Relaxed structures from a DFT study of these cases:
- an inhibitor layer of 1-octanethiol (bound by OctSH → C8H17S* + ½ H2) on bare TiN(100)
- a full inhibitor layer of 1-octanethiol (bound by OctSH → C8H17S* + ½ H2) on bare TiN(100)

They can include metastable forms and reference structures, such as a clean host or a free molecule. Learned potentials proposed many of the starting structures, and made any amorphous part.

A slab (80 N and 80 Ti atoms), relaxed in r2SCAN+rVV10 with the first 80 atoms held:
160
Lattice="13.3585 0 0 0 13.3585 0 0 0 32.5" pbc="T T F"
N 0 0 6
N 6.679 0 6
Ti 4.676 0.668 6
Ti 11.355 0.668 6
N 2.672 1.336 6
N 9.351 1.336 6
Ti 0.668 2.004 6
Ti 7.347 2.004 6
N 5.343 2.672 6
N 12.023 2.672 6
Ti 3.34 3.34 6
Ti 10.019 3.34 6
N 1.336 4.008 6
N 8.015 4.008 6
Ti 6.011 4.676 6
Ti 12.691 4.676 6
N 4.008 5.343 6
N 10.687 5.343 6
Ti 2.004 6.011 6
Ti 8.683 6.011 6
N 0 6.679 6
N 6.679 6.679 6
Ti 4.676 7.347 6
Ti 11.355 7.347 6
N 2.672 8.015 6
N 9.351 8.015 6
Ti 0.668 8.683 6
Ti 7.347 8.683 6
N 5.343 9.351 6
N 12.023 9.351 6
Ti 3.34 10.019 6
Ti 10.019 10.019 6
N 1.336 10.687 6
N 8.015 10.687 6
Ti 6.011 11.355 6
Ti 12.691 11.355 6
N 4.008 12.023 6
N 10.687 12.023 6
Ti 2.004 12.691 6
Ti 8.683 12.691 6
Ti 0 0 8.112
Ti 6.679 0 8.112
N 4.676 0.668 8.112
N 11.355 0.668 8.112
Ti 2.672 1.336 8.112
Ti 9.351 1.336 8.112
N 0.668 2.004 8.112
N 7.347 2.004 8.112
Ti 5.343 2.672 8.112
Ti 12.023 2.672 8.112
N 3.34 3.34 8.112
N 10.019 3.34 8.112
Ti 1.336 4.008 8.112
Ti 8.015 4.008 8.112
N 6.011 4.676 8.112
N 12.691 4.676 8.112
Ti 4.008 5.343 8.112
Ti 10.687 5.343 8.112
N 2.004 6.011 8.112
N 8.683 6.011 8.112
Ti 0 6.679 8.112
Ti 6.679 6.679 8.112
N 4.676 7.347 8.112
N 11.355 7.347 8.112
Ti 2.672 8.015 8.112
Ti 9.351 8.015 8.112
N 0.668 8.683 8.112
N 7.347 8.683 8.112
Ti 5.343 9.351 8.112
Ti 12.023 9.351 8.112
N 3.34 10.019 8.112
N 10.019 10.019 8.112
Ti 1.336 10.687 8.112
Ti 8.015 10.687 8.112
N 6.011 11.355 8.112
N 12.691 11.355 8.112
Ti 4.008 12.023 8.112
Ti 10.687 12.023 8.112
N 2.004 12.691 8.112
N 8.683 12.691 8.112
N 0 0 10.241
N 6.679 0 10.24
Ti 4.675 0.668 10.223
Ti 11.354 0.668 10.223
N 2.672 1.336 10.24
N 9.351 1.336 10.241
Ti 0.668 2.004 10.223
Ti 7.347 2.004 10.223
N 5.343 2.672 10.24
N 12.023 2.672 10.24
Ti 3.34 3.34 10.222
Ti 10.019 3.34 10.222
N 1.335 4.008 10.241
N 8.015 4.007 10.241
Ti 6.011 4.676 10.223
Ti 12.69 4.675 10.222
N 4.008 5.343 10.24
N 10.687 5.344 10.24
Ti 2.004 6.011 10.223
Ti 8.683 6.011 10.223
N 0 6.679 10.241
N 6.679 6.679 10.24
Ti 4.676 7.347 10.223
Ti 11.355 7.347 10.223
N 2.672 8.015 10.24
N 9.351 8.015 10.241
Ti 0.668 8.683 10.222
Ti 7.347 8.683 10.223
N 5.343 9.351 10.24
N 12.023 9.351 10.24
Ti 3.339 10.019 10.223
Ti 10.019 10.019 10.223
N 1.336 10.687 10.24
N 8.015 10.687 10.24
Ti 6.011 11.355 10.223
Ti 12.691 11.355 10.223
N 4.007 12.023 10.24
N 10.687 12.023 10.24
Ti 2.004 12.69 10.223
Ti 8.683 12.691 10.223
Ti 0 0.001 12.234
Ti 6.679 0 12.234
Ti 2.672 1.335 12.234
Ti 9.351 1.336 12.234
Ti 5.344 2.672 12.234
Ti 12.022 2.672 12.234
Ti 1.336 4.007 12.234
Ti 8.015 4.008 12.234
Ti 4.007 5.343 12.234
Ti 10.687 5.344 12.234
Ti 0 6.679 12.234
Ti 6.679 6.68 12.234
Ti 2.672 8.015 12.234
Ti 9.351 8.015 12.234
Ti 5.343 9.351 12.234
Ti 12.023 9.351 12.234
Ti 1.336 10.687 12.234
Ti 8.015 10.687 12.234
Ti 4.008 12.022 12.234
Ti 10.687 12.023 12.234
N 4.675 0.668 12.39
N 11.355 0.668 12.39
N 0.668 2.004 12.39
N 7.347 2.004 12.39
N 3.339 3.34 12.39
N 10.019 3.34 12.39
N 6.011 4.676 12.39
N 12.691 4.675 12.39
N 2.004 6.011 12.39
N 8.683 6.011 12.39
N 4.675 7.347 12.39
N 11.355 7.347 12.39
N 0.668 8.683 12.39
N 7.347 8.683 12.39
N 3.34 10.019 12.39
N 10.019 10.019 12.39
N 6.011 11.355 12.39
N 12.691 11.355 12.39
N 2.004 12.691 12.39
N 8.683 12.691 12.39

A slab (72 C, 153 H, 80 N, 9 S and 80 Ti atoms), relaxed in r2SCAN+rVV10 with the first 80 atoms held:
394
Lattice="13.3585 0 0 0 13.3585 0 0 0 32.5" pbc="T T F"
N 0 0 6
N 6.679 0 6
Ti 4.676 0.668 6
Ti 11.355 0.668 6
N 2.672 1.336 6
N 9.351 1.336 6
Ti 0.668 2.004 6
Ti 7.347 2.004 6
N 5.343 2.672 6
N 12.023 2.672 6
Ti 3.34 3.34 6
Ti 10.019 3.34 6
N 1.336 4.008 6
N 8.015 4.008 6
Ti 6.011 4.676 6
Ti 12.691 4.676 6
N 4.008 5.343 6
N 10.687 5.343 6
Ti 2.004 6.011 6
Ti 8.683 6.011 6
N 0 6.679 6
N 6.679 6.679 6
Ti 4.676 7.347 6
Ti 11.355 7.347 6
N 2.672 8.015 6
N 9.351 8.015 6
Ti 0.668 8.683 6
Ti 7.347 8.683 6
N 5.343 9.351 6
N 12.023 9.351 6
Ti 3.34 10.019 6
Ti 10.019 10.019 6
N 1.336 10.687 6
N 8.015 10.687 6
Ti 6.011 11.355 6
Ti 12.691 11.355 6
N 4.008 12.023 6
N 10.687 12.023 6
Ti 2.004 12.691 6
Ti 8.683 12.691 6
Ti 0 0 8.112
Ti 6.679 0 8.112
N 4.676 0.668 8.112
N 11.355 0.668 8.112
Ti 2.672 1.336 8.112
Ti 9.351 1.336 8.112
N 0.668 2.004 8.112
N 7.347 2.004 8.112
Ti 5.343 2.672 8.112
Ti 12.023 2.672 8.112
N 3.34 3.34 8.112
N 10.019 3.34 8.112
Ti 1.336 4.008 8.112
Ti 8.015 4.008 8.112
N 6.011 4.676 8.112
N 12.691 4.676 8.112
Ti 4.008 5.343 8.112
Ti 10.687 5.343 8.112
N 2.004 6.011 8.112
N 8.683 6.011 8.112
Ti 0 6.679 8.112
Ti 6.679 6.679 8.112
N 4.676 7.347 8.112
N 11.355 7.347 8.112
Ti 2.672 8.015 8.112
Ti 9.351 8.015 8.112
N 0.668 8.683 8.112
N 7.347 8.683 8.112
Ti 5.343 9.351 8.112
Ti 12.023 9.351 8.112
N 3.34 10.019 8.112
N 10.019 10.019 8.112
Ti 1.336 10.687 8.112
Ti 8.015 10.687 8.112
N 6.011 11.355 8.112
N 12.691 11.355 8.112
Ti 4.008 12.023 8.112
Ti 10.687 12.023 8.112
N 2.004 12.691 8.112
N 8.683 12.691 8.112
N 6.676 0.001 10.239
Ti 4.652 0.653 10.229
Ti 11.358 0.68 10.236
Ti 0.663 1.99 10.239
Ti 7.371 2.013 10.235
N 5.347 2.668 10.237
Ti 10.004 3.333 10.231
Ti 3.333 3.355 10.203
Ti 6.002 4.691 10.219
Ti 12.704 4.678 10.222
Ti 1.989 6.011 10.232
Ti 8.695 6.007 10.231
Ti 11.342 7.341 10.234
Ti 4.683 7.362 10.223
Ti 0.681 8.692 10.225
Ti 7.336 8.671 10.234
Ti 3.327 10.025 10.243
Ti 10.031 10.02 10.226
Ti 6.016 11.338 10.215
Ti 12.678 11.352 10.238
Ti 2.019 12.696 10.231
Ti 8.686 12.675 10.218
N 2.668 1.343 10.27
N 9.352 1.328 10.264
N 12.019 2.678 10.273
N 1.335 4 10.264
N 8.007 4.013 10.269
N 10.691 5.333 10.268
N 4 5.36 10.26
N 6.684 6.674 10.266
N 13.353 6.69 10.268
N 2.675 8.012 10.269
N 9.345 8.019 10.27
N 12.027 9.342 10.268
N 5.336 9.357 10.271
N 1.33 10.699 10.274
N 8.019 10.671 10.261
N 4.013 12.015 10.272
N 10.685 12.031 10.27
N 0.002 13.35 10.272
Ti 6.679 -0.001 12.227
Ti 5.349 2.671 12.221
N 3.4 3.383 12.215
N 12.757 4.706 12.242
N 11.409 0.692 12.294
N 0.611 1.973 12.308
N 9.948 3.304 12.29
N 5.94 4.653 12.265
N 1.942 5.98 12.294
N 8.743 6.039 12.269
N 11.291 7.31 12.292
N 4.733 7.377 12.256
N 7.283 8.646 12.291
N 0.726 8.714 12.259
N 3.278 9.991 12.307
N 10.075 10.044 12.263
N 12.62 11.319 12.283
N 6.069 11.37 12.255
N 8.622 12.641 12.254
N 2.072 12.725 12.281
N 4.681 0.671 12.396
Ti 9.342 1.333 12.38
Ti 2.682 1.355 12.374
N 7.34 2.002 12.429
Ti 12.022 2.688 12.374
Ti 1.36 3.982 12.368
Ti 8.002 4.016 12.377
Ti 10.702 5.323 12.37
Ti 3.99 5.384 12.364
Ti 6.692 6.649 12.368
Ti 13.353 6.702 12.372
Ti 2.686 7.998 12.379
Ti 9.342 8.038 12.375
Ti 12.036 9.33 12.375
Ti 5.33 9.387 12.379
Ti 8.033 10.646 12.37
Ti 1.325 10.718 12.376
Ti 4.028 12.012 12.397
Ti 10.661 12.059 12.358
Ti 0.011 13.343 12.386
S 10.022 0.251 14.539
S 2.358 2.819 14.476
S 11.646 4.168 14.491
S 7.554 5.397 14.503
S 3.573 6.82 14.523
S 12.917 8.154 14.517
S 8.884 9.495 14.528
S 0.783 12.178 14.537
S 4.863 10.888 14.564
H 7.898 12.501 14.891
H 5.585 4.068 14.992
H 12.083 11.006 15.039
H 6.898 8.246 15.113
H 0.455 1.535 15.203
H 9.707 2.939 15.222
H 1.615 5.552 15.16
H 10.95 6.907 15.168
H 2.845 9.697 15.156
C 8.545 13.148 15.501
C 6.282 4.678 15.583
C 12.765 11.648 15.61
H 7.99 0.71 15.715
C 1.185 2.183 15.699
C 10.432 3.595 15.712
C 2.313 6.212 15.689
C 11.653 7.567 15.69
C 7.596 8.887 15.664
C 3.543 10.343 15.702
H 12.208 12.552 15.871
H 5.698 5.508 15.986
H 1.744 7.084 16.019
H 11.092 8.447 16.011
H 7.032 9.76 16.001
H 2.99 11.238 15.995
H 0.642 3.041 16.101
H 9.891 4.477 16.065
H 7.444 3.004 16.284
H 2.402 0.546 16.364
H 11.6 1.966 16.474
H 3.445 4.584 16.509
H 12.751 5.927 16.538
H 8.705 7.239 16.481
H 9.403 11.485 16.535
H 4.589 8.7 16.613
H 0.328 9.971 16.587
C 6.923 3.874 16.703
C 1.925 1.434 16.794
C 8.197 8.139 16.844
C 8.928 12.439 16.79
C 11.129 2.879 16.856
C 2.954 5.494 16.868
C 12.286 6.858 16.879
C 4.093 9.624 16.926
C 13.248 10.935 16.864
H 2.73 2.069 17.183
H 11.936 3.513 17.24
H 7.696 4.491 17.175
H 6.97 11.626 17.198
H 5.193 2.742 17.334
H 3.74 6.134 17.29
H 13.094 7.484 17.279
H 8.964 8.765 17.316
H 0.689 11.522 17.329
H 9.685 13.033 17.315
H 6.373 7.139 17.409
H 11.299 10.178 17.417
H 4.857 10.252 17.401
H 0.19 0.404 17.545
H 2.231 8.679 17.482
H 9.364 1.904 17.61
H 1.16 4.512 17.558
H 10.47 5.944 17.602
C 7.746 12.197 17.721
C 5.927 3.433 17.768
C 1 1.036 17.931
C 7.145 7.761 17.881
C 3.001 9.308 17.948
C 12.125 10.734 17.879
C 10.178 2.534 17.991
C 1.955 5.148 17.966
C 11.283 6.57 17.99
H 7.283 13.157 17.987
H 5.36 4.308 18.106
H 6.631 8.667 18.224
H 2.494 10.238 18.235
H 11.707 11.712 18.155
H 0.514 1.935 18.33
H 1.46 6.065 18.305
H 10.812 7.51 18.305
H 9.701 3.453 18.357
H 7.161 1.9 18.646
H 8.619 10.503 18.713
H 2.15 12.734 18.684
H 11.303 0.883 18.793
H 3.068 3.518 18.83
H 8.219 6.108 18.753
H 12.353 4.938 18.905
H 4.02 7.68 18.926
H 12.965 9.017 18.869
C 6.61 2.791 18.967
C 8.169 11.466 18.988
C 1.719 0.314 19.06
C 10.873 1.83 19.146
C 7.72 7.028 19.085
C 12.587 10.011 19.137
C 2.598 4.452 19.159
C 11.905 5.893 19.205
C 3.527 8.621 19.202
H 2.57 0.922 19.396
H 7.368 3.485 19.356
H 11.725 2.438 19.481
H 3.414 5.079 19.545
H 8.506 7.644 19.542
H 6.242 10.651 19.49
H 8.969 12.035 19.483
H 12.737 6.507 19.574
H 0.086 10.547 19.567
H 4.904 1.711 19.714
H 5.898 6.049 19.688
H 4.309 9.247 19.653
H 1.659 7.725 19.799
H 10.64 9.341 19.78
H 0.795 3.539 19.903
H 13.29 12.819 19.898
H 9.097 0.963 19.988
H 10.079 5.047 19.969
C 7.04 11.224 19.979
C 5.651 2.424 20.089
C 6.672 6.688 20.137
C 0.807 0.028 20.242
C 2.45 8.343 20.245
C 11.507 9.869 20.201
C 9.951 1.565 20.324
C 1.618 4.156 20.287
C 10.914 5.656 20.337
H 6.589 12.182 20.268
H 5.09 3.318 20.387
H 6.159 7.607 20.446
H 1.966 9.285 20.53
H 11.139 10.864 20.485
H 0.413 0.978 20.625
H 1.157 5.094 20.619
H 10.473 6.615 20.637
H 9.525 2.516 20.671
H 7.973 9.535 20.929
H 6.881 0.924 21.023
H 1.842 11.659 21.006
H 7.747 5.068 21.067
H 11.037 13.258 21.148
H 2.679 2.496 21.158
H 3.473 6.712 21.212
H 12.37 8.146 21.161
C 7.505 10.484 21.225
C 6.344 1.837 21.31
H 11.956 4.015 21.26
C 7.245 5.997 21.366
C 11.994 9.137 21.444
C 1.484 12.63 21.375
C 10.635 0.863 21.488
C 2.254 3.455 21.48
C 2.983 7.653 21.494
C 11.528 4.981 21.555
H 7.116 2.536 21.66
H 5.612 9.609 21.727
H 8.297 11.065 21.718
H 2.382 13.178 21.694
H 11.505 1.451 21.809
H 3.104 4.052 21.84
H 8.029 6.63 21.803
H 12.373 5.582 21.916
H 3.768 8.275 21.945
H 12.856 9.672 21.862
H 5.431 5.032 21.993
H 4.604 0.85 22.089
H 1.124 6.753 22.091
H 10.092 8.397 22.128
C 6.391 10.2 22.223
H 13.017 11.906 22.24
H 8.838 0.06 22.343
H 0.429 2.638 22.264
H 9.699 4.165 22.332
C 6.198 5.685 22.428
C 5.388 1.526 22.453
C 1.913 7.368 22.54
C 10.932 8.98 22.525
H 5.913 11.143 22.512
C 1.284 3.219 22.63
C 0.571 12.415 22.573
C 9.71 0.635 22.675
C 10.539 4.769 22.693
H 5.682 6.611 22.707
H 4.875 2.448 22.751
H 1.427 8.307 22.828
H 10.519 9.965 22.775
H 0.246 0.031 22.955
H 9.318 1.601 23.016
H 0.873 4.18 22.958
H 10.11 5.735 22.982
H 7.357 8.518 23.19
H 1.543 10.632 23.329
H 7.293 4.096 23.42
H 6.567 13.328 23.399
H 2.32 1.528 23.51
H 2.954 5.733 23.512
C 6.886 9.467 23.462
H 10.761 12.296 23.523
H 11.901 7.336 23.555
C 6.076 0.909 23.663
H 11.575 3.121 23.651
C 6.787 5.032 23.67
C 1.231 11.617 23.687
C 1.921 2.5 23.811
C 2.466 6.675 23.777
C 11.476 8.317 23.784
C 10.388 13.276 23.833
C 11.165 4.101 23.91
H 7.634 10.062 23.993
H 6.843 1.578 24.061
H 7.524 5.687 24.143
H 2.124 12.128 24.058
H 11.245 0.49 24.201
H 2.751 3.081 24.223
H 12.27 8.922 24.229
H 6.074 9.249 24.159
H 11.985 4.704 24.31
H 3.212 7.3 24.275
H 6.017 4.807 24.411
H 5.365 0.702 24.465
H 1.68 6.452 24.502
H 10.698 8.177 24.538
H 0.556 11.468 24.533
H 1.201 2.332 24.615
H 10.435 3.958 24.71
H 9.704 13.126 24.67
